Relaxed surfaces of IrAl4F15 (R-3c)

Miller indices refer to the conventional cell with roughly a = 4.8 Å, c = 64.3 Å. A slab's termination, or an adsorbate's site, needn't be the most stable one. Unless it was free, the lattice is the bulk crystal's, which may come from another functional.

A (10-11) slab (32 Al, 120 F and 8 Ir atoms), relaxed in r2SCAN with the first 62 atoms held:
160
Lattice="9.6832 0 0 -2.4208 21.5302 0 0 0 22.6882" pbc="T T F"
F 0.633 12.01 9.799
F 5.475 12.01 9.799
F 0.97 7.503 9.892
F 5.811 7.503 9.892
F 0.978 16.19 9.896
F 5.82 16.19 9.896
Al 2.421 8.555 10.096
Al 7.262 8.555 10.096
F -0.957 9.614 10.142
F 3.885 9.614 10.142
F -0.465 5.451 10.298
F 4.377 5.451 10.298
F 3.885 1.287 10.454
F 8.727 1.287 10.454
Al 2.421 2.346 10.5
Al 7.262 2.346 10.5
F 0.97 3.399 10.704
F 5.811 3.399 10.704
F -1.443 16.242 10.7
F 3.399 16.242 10.7
F -1.788 20.422 10.797
F 3.054 20.422 10.797
Al 0 17.301 10.928
Al 4.842 17.301 10.928
F 1.93 14.192 11.135
F 6.772 14.192 11.135
F 1.46 18.349 11.137
F 6.302 18.349 11.137
F 1.59 9.685 11.236
F 6.431 9.685 11.236
Ir 0 10.901 11.344
Ir 4.842 10.901 11.344
F 3.252 12.117 11.452
F 8.093 12.117 11.452
F 3.382 3.454 11.551
F 8.223 3.454 11.551
F 2.911 7.611 11.553
F 7.753 7.611 11.553
Al 0 4.501 11.76
Al 4.842 4.501 11.76
F 1.788 1.381 11.891
F 6.629 1.381 11.891
F 1.443 5.561 11.988
F 6.284 5.561 11.988
F -0.97 18.404 11.984
F 3.872 18.404 11.984
Al 2.421 19.457 12.188
Al 7.262 19.457 12.188
F 0.957 20.515 12.234
F 5.798 20.515 12.234
F 0.465 16.352 12.39
F 5.306 16.352 12.39
F 0.957 12.189 12.546
F 5.798 12.189 12.546
Al 2.421 13.247 12.592
Al 7.262 13.247 12.592
F 3.864 5.613 12.792
F 8.705 5.613 12.792
F -0.97 14.3 12.796
F 3.872 14.3 12.796
F -0.633 9.793 12.889
F 4.208 9.793 12.889
F 2.23 12.5 6.197
F 1.926 3.622 6.435
F 6.769 3.613 6.439
F 4.952 13.044 6.729
F 0.581 18.736 6.828
F 5.439 18.738 6.837
F -0.076 11.832 7.247
F 5.394 7.208 7.343
F 0.611 7.259 7.402
Ir 1.997 11.257 7.506
F 4.2 1.071 7.724
F 9.041 1.072 7.725
F 8.741 5.268 7.709
Al 2.494 4.322 7.779
Al 7.336 4.33 7.775
F 3.877 5.28 7.751
F -1.577 20.253 7.911
F 3.264 20.251 7.911
F 3.879 11.282 8.087
Al -0.164 19.31 8.141
Al 4.676 19.306 8.142
F 2.975 16.078 8.24
F 7.864 15.919 8.255
Al 4.834 12.872 8.362
Al 0.081 12.982 8.504
F 1.226 14.213 8.451
F 1.375 5.217 8.689
F 6.226 5.224 8.687
F 1.779 9.714 8.721
F 6.096 14.062 8.686
Al 0.01 6.497 8.766
Al 4.872 6.527 8.768
F 6.739 9.524 8.79
F 2.96 3.221 9.032
F 7.805 3.23 9.033
F 3.341 7.47 9.021
F 8.205 7.379 9.072
F 0.767 20.409 9.08
F 5.605 20.411 9.08
Ir 4.813 0.053 9.208
Ir 9.653 0.053 9.208
F 3.577 13.777 9.224
F 1.566 1.236 9.341
F 6.409 1.239 9.339
F -1.241 13.694 9.253
F -0.504 18.233 9.424
F 4.338 18.239 9.434
Al 7.217 15.138 9.602
Al 2.443 15.201 9.569
Al 2.399 6.601 13.12
Al 7.307 6.664 13.086
F 0.504 3.564 13.254
F 5.345 3.569 13.264
F -1.568 20.564 13.35
F 3.275 20.566 13.348
F 6.082 8.109 13.435
Ir 2.449 0.219 13.481
Ir 7.293 0.219 13.48
F 1.265 8.025 13.465
F 4.074 1.394 13.608
F 8.92 1.391 13.608
F 6.319 14.423 13.616
F 1.501 14.333 13.667
F 1.881 18.581 13.656
F 6.72 18.572 13.655
F 7.785 12.279 13.898
Al -0.03 15.275 13.921
Al 4.832 15.305 13.922
F 8.429 7.74 14.002
F 3.063 12.089 13.967
F -1.384 16.578 14.001
F 3.466 16.585 13.999
F 3.615 7.589 14.237
Al 4.761 8.82 14.185
Al 0.007 8.93 14.326
F 1.866 5.724 14.448
F 6.661 5.883 14.434
Al 0.166 2.497 14.546
Al 5.006 2.493 14.547
F 0.963 10.521 14.601
F 6.419 1.549 14.777
F 1.578 1.552 14.777
F 0.964 16.522 14.938
Al 2.348 17.48 14.909
Al 7.188 17.472 14.913
F 5.783 16.534 14.98
F 0.642 20.732 14.964
F 5.483 20.73 14.963
Ir 2.845 10.545 15.182
F 4.231 14.543 15.287
F -0.552 14.595 15.345
F 4.918 9.97 15.441
F 4.26 3.067 15.861
F 9.086 3.065 15.851
F -0.11 8.759 15.959
F -1.927 18.19 16.249
F 2.916 18.181 16.253
F 2.611 9.303 16.491

A (10-11) slab (32 Al, 120 F and 8 Ir atoms), relaxed in r2SCAN with the first 62 atoms held:
160
Lattice="9.6832 0 0 -2.4208 21.5302 0 0 0 22.6882" pbc="T T F"
F 0.633 12.01 9.799
F 5.475 12.01 9.799
F 0.97 7.503 9.892
F 5.811 7.503 9.892
F 0.978 16.19 9.896
F 5.82 16.19 9.896
Al 2.421 8.555 10.096
Al 7.262 8.555 10.096
F -0.957 9.614 10.142
F 3.885 9.614 10.142
F -0.465 5.451 10.298
F 4.377 5.451 10.298
F 3.885 1.287 10.454
F 8.727 1.287 10.454
Al 2.421 2.346 10.5
Al 7.262 2.346 10.5
F 0.97 3.399 10.704
F 5.811 3.399 10.704
F -1.443 16.242 10.7
F 3.399 16.242 10.7
F -1.788 20.422 10.797
F 3.054 20.422 10.797
Al 0 17.301 10.928
Al 4.842 17.301 10.928
F 1.93 14.192 11.135
F 6.772 14.192 11.135
F 1.46 18.349 11.137
F 6.302 18.349 11.137
F 1.59 9.685 11.236
F 6.431 9.685 11.236
Ir 0 10.901 11.344
Ir 4.842 10.901 11.344
F 3.252 12.117 11.452
F 8.093 12.117 11.452
F 3.382 3.454 11.551
F 8.223 3.454 11.551
F 2.911 7.611 11.553
F 7.753 7.611 11.553
Al 0 4.501 11.76
Al 4.842 4.501 11.76
F 1.788 1.381 11.891
F 6.629 1.381 11.891
F 1.443 5.561 11.988
F 6.284 5.561 11.988
F -0.97 18.404 11.984
F 3.872 18.404 11.984
Al 2.421 19.457 12.188
Al 7.262 19.457 12.188
F 0.957 20.515 12.234
F 5.798 20.515 12.234
F 0.465 16.352 12.39
F 5.306 16.352 12.39
F 0.957 12.189 12.546
F 5.798 12.189 12.546
Al 2.421 13.247 12.592
Al 7.262 13.247 12.592
F 3.864 5.613 12.792
F 8.705 5.613 12.792
F -0.97 14.3 12.796
F 3.872 14.3 12.796
F -0.633 9.793 12.889
F 4.208 9.793 12.889
F 2.256 12.567 6.264
F 1.925 3.62 6.437
F 6.768 3.611 6.442
F 4.99 13.024 6.728
F 0.579 18.735 6.827
F 5.437 18.738 6.836
F -0.057 11.819 7.245
F 5.396 7.206 7.344
F 0.612 7.256 7.401
Ir 2.012 11.252 7.502
F 4.199 1.07 7.725
F 9.041 1.072 7.726
F 8.742 5.267 7.709
Al 2.494 4.323 7.78
Al 7.337 4.331 7.776
F 3.879 5.279 7.751
F -1.579 20.253 7.913
F 3.263 20.251 7.913
F 3.89 11.273 8.069
Al -0.165 19.308 8.141
Al 4.675 19.305 8.142
F 2.978 16.079 8.241
F 7.862 15.926 8.255
Al 4.842 12.871 8.361
Al 0.09 12.977 8.5
F 1.226 14.217 8.454
F 1.377 5.216 8.692
F 6.227 5.224 8.69
F 1.786 9.704 8.716
F 6.095 14.067 8.689
Al 0.01 6.497 8.766
Al 4.872 6.527 8.768
F 6.739 9.524 8.791
F 2.961 3.22 9.032
F 7.805 3.229 9.033
F 3.341 7.467 9.023
F 8.206 7.379 9.071
F 0.765 20.409 9.079
F 5.603 20.412 9.079
Ir 4.812 0.053 9.208
Ir 9.652 0.052 9.209
F -1.24 13.691 9.238
F 3.577 13.773 9.215
F 1.566 1.236 9.342
F 6.409 1.238 9.34
F -0.504 18.234 9.425
F 4.337 18.24 9.435
Al 7.219 15.139 9.601
Al 2.443 15.199 9.567
Al 2.399 6.603 13.121
Al 7.305 6.664 13.087
F 0.504 3.563 13.254
F 5.346 3.568 13.263
F -1.567 20.564 13.349
F 3.275 20.567 13.347
Ir 2.45 0.219 13.48
Ir 7.293 0.22 13.479
F 1.264 8.029 13.473
F 6.081 8.111 13.451
F 4.076 1.393 13.609
F 8.922 1.39 13.609
F 6.319 14.423 13.617
F 1.5 14.335 13.665
F 1.881 18.583 13.656
F 6.719 18.573 13.655
F 7.786 12.279 13.898
Al -0.03 15.276 13.92
Al 4.831 15.305 13.922
F 8.43 7.735 13.999
F 3.055 12.098 13.972
F -1.385 16.579 13.998
F 3.465 16.586 13.996
F 3.615 7.586 14.234
Al 4.752 8.825 14.188
Al 0 8.931 14.327
F 1.863 5.723 14.447
F 6.663 5.877 14.433
Al 0.166 2.498 14.546
Al 5.007 2.494 14.548
F 0.952 10.529 14.619
F 6.42 1.549 14.775
F 1.579 1.552 14.775
F 0.963 16.524 14.938
Al 2.348 17.479 14.908
Al 7.188 17.472 14.913
F 5.782 16.536 14.979
F 0.642 20.733 14.963
F 5.484 20.731 14.962
Ir 2.83 10.551 15.186
F 4.229 14.547 15.288
F -0.555 14.597 15.345
F 4.899 9.983 15.443
F 4.263 3.067 15.862
F 9.088 3.064 15.853
F -0.149 8.778 15.96
F -1.926 18.192 16.246
F 2.916 18.182 16.251
F 2.585 9.236 16.424

A (10-11) slab (32 Al, 120 F and 8 Ir atoms), relaxed in r2SCAN with the first 95 atoms held:
160
Lattice="9.6832 0 0 -2.4208 21.5302 0 0 0 22.6882" pbc="T T F"
F 2.256 12.567 5.014
F 1.925 3.62 5.187
F 6.768 3.611 5.192
F 4.99 13.024 5.478
F 0.579 18.735 5.577
F 5.437 18.738 5.586
F -0.057 11.819 5.995
F 5.396 7.206 6.094
F 0.612 7.256 6.151
Ir 2.012 11.252 6.252
F 4.199 1.07 6.475
F 9.041 1.072 6.476
Al 2.494 4.323 6.53
Al 7.337 4.331 6.526
F 3.879 5.279 6.501
F 8.742 5.267 6.459
F -1.579 20.253 6.663
F 3.263 20.251 6.663
F 3.89 11.273 6.819
Al -0.165 19.308 6.891
Al 4.675 19.305 6.892
F 7.862 15.926 7.005
F 2.978 16.079 6.991
Al 4.842 12.871 7.111
F 1.226 14.217 7.204
Al 0.09 12.977 7.25
F 1.377 5.216 7.442
F 6.227 5.224 7.44
F 6.095 14.067 7.439
Al 0.01 6.497 7.516
Al 4.872 6.527 7.518
F 6.739 9.524 7.541
F 1.786 9.704 7.466
F 2.961 3.22 7.782
F 7.805 3.229 7.783
F 8.206 7.379 7.821
F 3.341 7.467 7.773
F 0.765 20.409 7.829
F 5.603 20.412 7.829
Ir 4.812 0.053 7.958
Ir 9.652 0.052 7.959
F -1.24 13.691 7.988
F 3.577 13.773 7.965
F 1.566 1.236 8.092
F 6.409 1.238 8.09
F -0.504 18.234 8.175
F 4.337 18.24 8.185
Al 2.443 15.199 8.317
Al 7.219 15.139 8.351
F 0.633 12.01 8.549
F 5.475 12.01 8.549
F 0.97 7.503 8.642
F 5.811 7.503 8.642
F 0.978 16.19 8.646
F 5.82 16.19 8.646
Al 2.421 8.555 8.846
Al 7.262 8.555 8.846
F -0.957 9.614 8.892
F 3.885 9.614 8.892
F -0.465 5.451 9.048
F 4.377 5.451 9.048
F 3.885 1.287 9.204
F 8.727 1.287 9.204
Al 2.421 2.346 9.25
Al 7.262 2.346 9.25
F -1.443 16.242 9.45
F 3.399 16.242 9.45
F 0.97 3.399 9.454
F 5.811 3.399 9.454
F -1.788 20.422 9.547
F 3.054 20.422 9.547
Al 0 17.301 9.678
Al 4.842 17.301 9.678
F 1.93 14.192 9.885
F 6.772 14.192 9.885
F 1.46 18.349 9.887
F 6.302 18.349 9.887
F 1.59 9.685 9.986
F 6.431 9.685 9.986
Ir 0 10.901 10.094
Ir 4.842 10.901 10.094
F 3.252 12.117 10.202
F 8.093 12.117 10.202
F 3.382 3.454 10.301
F 8.223 3.454 10.301
F 2.911 7.611 10.303
F 7.753 7.611 10.303
Al 0 4.501 10.51
Al 4.842 4.501 10.51
F 1.788 1.381 10.641
F 6.629 1.381 10.641
F 1.443 5.561 10.738
F 6.284 5.561 10.738
F -0.97 18.404 10.734
F 3.872 18.404 10.734
Al 2.435 19.481 10.912
Al 7.276 19.477 10.914
F 0.949 20.522 10.95
F 5.792 20.523 10.951
F 0.496 16.376 11.176
F 5.294 16.374 11.174
F 0.963 12.207 11.26
F 5.736 12.202 11.271
Al 2.424 13.258 11.342
Al 7.302 13.221 11.425
F -0.927 14.317 11.425
F 3.869 5.567 11.544
F 3.886 14.257 11.463
F 8.717 5.52 11.57
F -0.655 9.827 11.642
F 4.14 9.781 11.578
Al 7.33 6.642 11.827
Al 2.411 6.597 11.864
F 0.543 3.539 11.989
F 5.365 3.558 12.007
F -1.567 20.574 12.089
F 3.274 20.581 12.085
Ir 2.458 0.216 12.221
Ir 7.302 0.219 12.22
F 1.283 8.043 12.221
F 6.107 8.135 12.183
F 4.087 1.386 12.351
F 8.934 1.383 12.352
F 1.513 14.343 12.416
F 6.335 14.41 12.376
F 1.89 18.592 12.384
F 6.718 18.585 12.384
Al -0.034 15.281 12.625
Al 4.814 15.28 12.632
F 8.479 7.702 12.707
F 3.058 12.1 12.711
F 7.807 12.242 12.694
F 3.408 16.522 12.723
F -1.426 16.55 12.708
F 3.642 7.577 12.948
Al 4.756 8.838 12.884
Al 0.004 8.942 13.059
F 1.871 5.736 13.199
F 6.667 5.893 13.181
Al 0.185 2.488 13.285
Al 5.02 2.485 13.29
F 0.966 10.524 13.338
F 1.591 1.536 13.533
F 6.432 1.54 13.528
Al 2.321 17.465 13.625
Al 7.155 17.454 13.625
F 0.92 16.528 13.692
F 5.743 16.522 13.708
F 0.654 20.722 13.698
F 5.495 20.724 13.698
Ir 2.849 10.542 13.905
F -0.594 14.548 14.007
F 4.218 14.476 13.973
F 4.924 9.996 14.134
F 4.272 3.062 14.601
F 9.101 3.069 14.583
F -0.196 8.813 14.688
F -1.945 18.145 14.968
F 2.924 18.149 14.964
F 2.619 9.257 15.178

A (10-11) slab with CO added as an adsorbate (32 Al, 1 C, 120 F, 8 Ir and 1 O atoms), relaxed in r2SCAN with the first 95 atoms held:
162
Lattice="9.6832 0 0 -2.4208 21.5302 0 0 0 22.6882" pbc="T T F"
F 2.256 12.567 5.014
F 1.925 3.62 5.187
F 6.768 3.611 5.192
F 4.99 13.024 5.478
F 0.579 18.735 5.577
F 5.437 18.738 5.586
F -0.057 11.819 5.995
F 5.396 7.206 6.094
F 0.612 7.256 6.151
Ir 2.012 11.252 6.252
F 4.199 1.07 6.475
F 9.041 1.072 6.476
Al 2.494 4.323 6.53
Al 7.337 4.331 6.526
F 3.879 5.279 6.501
F 8.742 5.267 6.459
F -1.579 20.253 6.663
F 3.263 20.251 6.663
F 3.89 11.273 6.819
Al -0.165 19.308 6.891
Al 4.675 19.305 6.892
F 7.862 15.926 7.005
F 2.978 16.079 6.991
Al 4.842 12.871 7.111
F 1.226 14.217 7.204
Al 0.09 12.977 7.25
F 1.377 5.216 7.442
F 6.227 5.224 7.44
F 6.095 14.067 7.439
Al 0.01 6.497 7.516
Al 4.872 6.527 7.518
F 6.739 9.524 7.541
F 1.786 9.704 7.466
F 2.961 3.22 7.782
F 7.805 3.229 7.783
F 8.206 7.379 7.821
F 3.341 7.467 7.773
F 0.765 20.409 7.829
F 5.603 20.412 7.829
Ir 4.812 0.053 7.958
Ir 9.652 0.052 7.959
F -1.24 13.691 7.988
F 3.577 13.773 7.965
F 1.566 1.236 8.092
F 6.409 1.238 8.09
F -0.504 18.234 8.175
F 4.337 18.24 8.185
Al 2.443 15.199 8.317
Al 7.219 15.139 8.351
F 0.633 12.01 8.549
F 5.475 12.01 8.549
F 0.97 7.503 8.642
F 5.811 7.503 8.642
F 0.978 16.19 8.646
F 5.82 16.19 8.646
Al 2.421 8.555 8.846
Al 7.262 8.555 8.846
F -0.957 9.614 8.892
F 3.885 9.614 8.892
F -0.465 5.451 9.048
F 4.377 5.451 9.048
F 3.885 1.287 9.204
F 8.727 1.287 9.204
Al 2.421 2.346 9.25
Al 7.262 2.346 9.25
F -1.443 16.242 9.45
F 3.399 16.242 9.45
F 0.97 3.399 9.454
F 5.811 3.399 9.454
F -1.788 20.422 9.547
F 3.054 20.422 9.547
Al 0 17.301 9.678
Al 4.842 17.301 9.678
F 1.93 14.192 9.885
F 6.772 14.192 9.885
F 1.46 18.349 9.887
F 6.302 18.349 9.887
F 1.59 9.685 9.986
F 6.431 9.685 9.986
Ir 0 10.901 10.094
Ir 4.842 10.901 10.094
F 3.252 12.117 10.202
F 8.093 12.117 10.202
F 3.382 3.454 10.301
F 8.223 3.454 10.301
F 2.911 7.611 10.303
F 7.753 7.611 10.303
Al 0 4.501 10.51
Al 4.842 4.501 10.51
F 1.788 1.381 10.641
F 6.629 1.381 10.641
F 1.443 5.561 10.738
F 6.284 5.561 10.738
F -0.97 18.404 10.734
F 3.872 18.404 10.734
Al 2.435 19.485 10.91
Al 7.276 19.479 10.914
F 0.949 20.525 10.95
F 5.793 20.526 10.953
F 0.484 16.396 11.181
F 5.297 16.382 11.175
F 0.949 12.215 11.265
F 5.739 12.207 11.259
Al 2.41 13.282 11.325
Al 7.298 13.227 11.421
F -0.94 14.34 11.424
F 3.886 14.276 11.442
F 3.891 5.586 11.546
F 8.732 5.545 11.568
F -0.654 9.876 11.653
Al 7.308 6.63 11.83
F 4.23 9.928 11.76
Al 2.394 6.558 11.869
F 5.912 7.884 11.934
F 0.534 3.536 11.986
F 5.359 3.554 12.007
F 1.043 7.756 12.076
F -1.566 20.575 12.087
F 3.276 20.586 12.081
Ir 2.458 0.22 12.222
Ir 7.303 0.224 12.222
F 4.086 1.388 12.359
F 8.933 1.386 12.367
F 1.501 14.396 12.382
F 6.322 14.414 12.378
F 1.889 18.603 12.385
F 6.714 18.59 12.386
Al -0.047 15.3 12.624
Al 4.805 15.289 12.619
F 8.334 7.789 12.75
F 7.82 12.276 12.699
F 3.396 16.525 12.715
F -1.442 16.551 12.731
F 2.929 12.315 12.797
F 3.43 7.701 12.897
Al 4.787 8.718 12.868
Al 0.041 8.898 12.972
F 1.506 10.009 12.986
F 1.952 5.628 13.205
F 6.714 5.826 13.191
Al 0.188 2.5 13.295
Al 5.018 2.494 13.298
F 1.592 1.538 13.531
F 6.43 1.542 13.526
Al 2.317 17.475 13.622
Al 7.134 17.465 13.634
F 5.725 16.528 13.708
F 0.907 16.553 13.698
F 0.651 20.723 13.698
F 5.49 20.726 13.699
F -0.558 14.543 14.013
F 4.204 14.486 13.966
F 5.202 9.365 14.298
Ir 2.495 11.206 14.351
F 4.273 3.044 14.62
F 9.114 3.064 14.604
F -0.239 9.137 14.574
F -1.976 18.149 14.985
F 2.938 18.14 14.962
C 3.412 12.251 15.544
F 2.207 9.916 15.612
O 3.961 12.844 16.339

A (10-11) slab (32 Al, 120 F and 8 Ir atoms), relaxed in r2SCAN with the first 95 atoms held:
160
Lattice="9.6832 0 0 -2.4208 21.5302 0 0 0 22.6882" pbc="T T F"
F 2.256 12.567 5.014
F 1.925 3.62 5.187
F 6.768 3.611 5.192
F 4.99 13.024 5.478
F 0.579 18.735 5.577
F 5.437 18.738 5.586
F -0.057 11.819 5.995
F 5.396 7.206 6.094
F 0.612 7.256 6.151
Ir 2.012 11.252 6.252
F 4.199 1.07 6.475
F 9.041 1.072 6.476
Al 2.494 4.323 6.53
Al 7.337 4.331 6.526
F 3.879 5.279 6.501
F 8.742 5.267 6.459
F -1.579 20.253 6.663
F 3.263 20.251 6.663
F 3.89 11.273 6.819
Al -0.165 19.308 6.891
Al 4.675 19.305 6.892
F 7.862 15.926 7.005
F 2.978 16.079 6.991
Al 4.842 12.871 7.111
F 1.226 14.217 7.204
Al 0.09 12.977 7.25
F 1.377 5.216 7.442
F 6.227 5.224 7.44
F 6.095 14.067 7.439
Al 0.01 6.497 7.516
Al 4.872 6.527 7.518
F 6.739 9.524 7.541
F 1.786 9.704 7.466
F 2.961 3.22 7.782
F 7.805 3.229 7.783
F 8.206 7.379 7.821
F 3.341 7.467 7.773
F 0.765 20.409 7.829
F 5.603 20.412 7.829
Ir 4.812 0.053 7.958
Ir 9.652 0.052 7.959
F -1.24 13.691 7.988
F 3.577 13.773 7.965
F 1.566 1.236 8.092
F 6.409 1.238 8.09
F -0.504 18.234 8.175
F 4.337 18.24 8.185
Al 2.443 15.199 8.317
Al 7.219 15.139 8.351
F 0.633 12.01 8.549
F 5.475 12.01 8.549
F 0.97 7.503 8.642
F 5.811 7.503 8.642
F 0.978 16.19 8.646
F 5.82 16.19 8.646
Al 2.421 8.555 8.846
Al 7.262 8.555 8.846
F -0.957 9.614 8.892
F 3.885 9.614 8.892
F -0.465 5.451 9.048
F 4.377 5.451 9.048
F 3.885 1.287 9.204
F 8.727 1.287 9.204
Al 2.421 2.346 9.25
Al 7.262 2.346 9.25
F -1.443 16.242 9.45
F 3.399 16.242 9.45
F 0.97 3.399 9.454
F 5.811 3.399 9.454
F -1.788 20.422 9.547
F 3.054 20.422 9.547
Al 0 17.301 9.678
Al 4.842 17.301 9.678
F 1.93 14.192 9.885
F 6.772 14.192 9.885
F 1.46 18.349 9.887
F 6.302 18.349 9.887
F 1.59 9.685 9.986
F 6.431 9.685 9.986
Ir 0 10.901 10.094
Ir 4.842 10.901 10.094
F 3.252 12.117 10.202
F 8.093 12.117 10.202
F 3.382 3.454 10.301
F 8.223 3.454 10.301
F 2.911 7.611 10.303
F 7.753 7.611 10.303
Al 0 4.501 10.51
Al 4.842 4.501 10.51
F 1.788 1.381 10.641
F 6.629 1.381 10.641
F 1.443 5.561 10.738
F 6.284 5.561 10.738
F -0.97 18.404 10.734
F 3.872 18.404 10.734
Al 2.431 19.485 10.917
Al 7.289 19.477 10.916
F 5.781 20.446 11.001
F 0.942 20.498 10.958
F 5.333 16.398 11.183
F 5.752 12.216 11.281
Al 2.559 13.34 11.299
F 0.378 16.429 11.253
F 0.909 12.226 11.353
Al 7.271 13.217 11.388
F 4.035 14.274 11.393
F -0.732 9.77 11.512
F -0.897 14.301 11.456
F 3.884 5.591 11.55
F 8.745 5.596 11.566
Al 7.302 6.638 11.827
F 4.224 9.949 11.776
Al 2.392 6.579 11.854
F 0.511 3.549 11.997
F 5.357 3.563 12.01
F 5.95 7.919 11.967
F 1.013 7.813 12.101
F 3.259 20.54 12.11
F -1.578 20.559 12.1
Ir 2.455 0.207 12.223
Ir 7.292 0.192 12.226
F 1.7 14.61 12.184
F 4.092 1.372 12.348
F 8.929 1.358 12.354
F 6.389 14.439 12.386
F 6.9 18.432 12.388
F 1.855 18.529 12.386
Al 0.094 15.174 12.615
Al 4.866 15.323 12.626
F 7.856 12.311 12.692
F 3.46 16.566 12.733
F 3.435 7.723 12.876
F 8.359 7.835 12.943
Al 4.787 8.75 12.881
Al -0.029 8.998 12.895
F 2.675 12.515 12.902
F 1.541 9.943 13.105
F 1.917 5.703 13.212
F 6.746 5.856 13.207
F -1.36 16.146 13.172
Al 0.175 2.468 13.278
Al 5.02 2.473 13.283
F 1.593 1.538 13.529
F 6.437 1.539 13.52
Ir 0.889 11.795 13.498
Al 2.309 17.432 13.635
F 5.78 16.532 13.746
Al 7.239 17.389 13.707
F 5.488 20.649 13.684
F 0.646 20.686 13.697
F 0.136 13.762 13.781
F 0.977 16.353 13.769
F 4.24 14.512 13.94
F -0.6 10.283 13.97
F 5.26 9.333 14.315
F 4.28 3.047 14.6
F 9.108 3.057 14.585
F -1.846 18.106 15.028
F 2.824 18.088 15.021
F 1.211 11.556 15.33

A (11-20) slab (24 Al, 90 F and 6 Ir atoms), relaxed in r2SCAN with the first 56 atoms held:
120
Lattice="8.3859 0 0 2.7953 21.4848 0 0 0 21.1176" pbc="T T F"
F 2.524 3.297 9.108
F 5.867 3.297 9.099
F 3.067 7.445 9.108
F 8.109 7.445 9.099
F 8.5 11.949 9.095
F 2.499 16.114 9.116
F 5.887 16.114 9.116
F 8.272 20.278 9.095
F 7.102 1.207 9.602
F 1.101 5.371 9.581
F 4.489 5.371 9.581
F 6.874 9.536 9.602
F 3.921 14.04 9.589
F 7.265 14.04 9.598
F 4.465 18.188 9.589
F 9.507 18.188 9.598
F 4.006 1.207 9.728
F 1.584 9.536 9.728
F 1.47 1.207 9.926
F 4.12 9.536 9.926
F 6.988 5.371 10.094
F 9.778 14.04 10.068
F 6.993 18.188 10.068
Ir 0 0 10.559
Al 2.795 2.26 10.559
Al 5.591 4.329 10.559
Al 8.386 6.414 10.559
Al 2.795 8.483 10.559
Ir 5.591 10.742 10.559
Al 8.386 13.002 10.559
Al 2.795 15.071 10.559
Al 5.591 17.156 10.559
Al 8.386 19.225 10.559
F 4.188 3.297 11.049
F 1.403 7.445 11.049
F 4.193 16.114 11.024
F 7.061 11.949 11.192
F 9.711 20.278 11.192
F 9.597 11.949 11.39
F 7.175 20.278 11.39
F 1.674 3.297 11.52
F 6.717 3.297 11.529
F 3.916 7.445 11.52
F 7.26 7.445 11.529
F 4.307 11.949 11.515
F 6.692 16.114 11.537
F 10.08 16.114 11.537
F 4.079 20.278 11.515
F 2.91 1.207 12.023
F 5.294 5.371 12.002
F 8.682 5.371 12.002
F 2.681 9.536 12.023
F 3.072 14.04 12.019
F 8.114 14.04 12.01
F 5.314 18.188 12.019
F 8.657 18.188 12.01
F 7.836 1.821 6.826
F 8.966 4.651 6.795
F 5.01 6.091 6.795
F 6.14 8.921 6.826
F 3.35 13.008 6.831
F 7.741 14.734 6.768
F 9.031 17.493 6.768
F 5.036 19.219 6.831
F 2.783 1.114 7.232
F 2.807 9.628 7.232
F 5.521 1.325 7.548
F 8.455 9.417 7.548
F 5.536 14.061 7.742
F 2.85 18.166 7.742
F 2.795 5.371 7.751
Ir 4.069 0.062 8.164
Al 6.992 2.227 8.177
Al 1.382 4.326 8.194
Al 4.208 6.416 8.194
Al 6.985 8.515 8.177
Ir 1.521 10.681 8.164
Al 4.222 12.939 8.233
Al 7.001 15.048 8.201
Al 9.77 17.179 8.201
Al 4.163 19.288 8.233
F 8.372 3.269 8.789
F 5.604 7.473 8.789
F 8.386 16.114 8.753
F 5.455 11.815 8.85
F 2.931 20.412 8.85
F 2.971 11.83 8.965
F 5.415 20.397 8.965
F 5.767 1.088 12.152
F 8.21 9.655 12.152
F 8.25 1.073 12.267
F 5.727 9.669 12.267
F 5.577 14.011 12.329
F 2.809 18.216 12.329
F 2.795 5.371 12.365
Al 7.018 2.197 12.885
Al 1.411 4.306 12.916
Al 4.18 6.436 12.916
Al 6.959 8.546 12.885
Al 4.196 12.969 12.94
Al 6.973 15.068 12.924
Al 9.799 17.159 12.924
Al 4.19 19.258 12.94
Ir 9.66 10.804 12.954
Ir 7.112 21.423 12.954
F 8.332 3.319 13.375
F 5.645 7.423 13.375
F 8.386 16.114 13.366
F 2.726 12.068 13.57
F 5.66 20.16 13.57
F 8.374 11.857 13.886
F 8.398 20.37 13.886
F 6.145 2.265 14.287
F 2.15 3.992 14.35
F 3.44 6.751 14.35
F 7.831 8.477 14.287
F 5.041 12.564 14.291
F 6.171 15.393 14.323
F 2.215 16.834 14.323
F 3.345 19.663 14.291
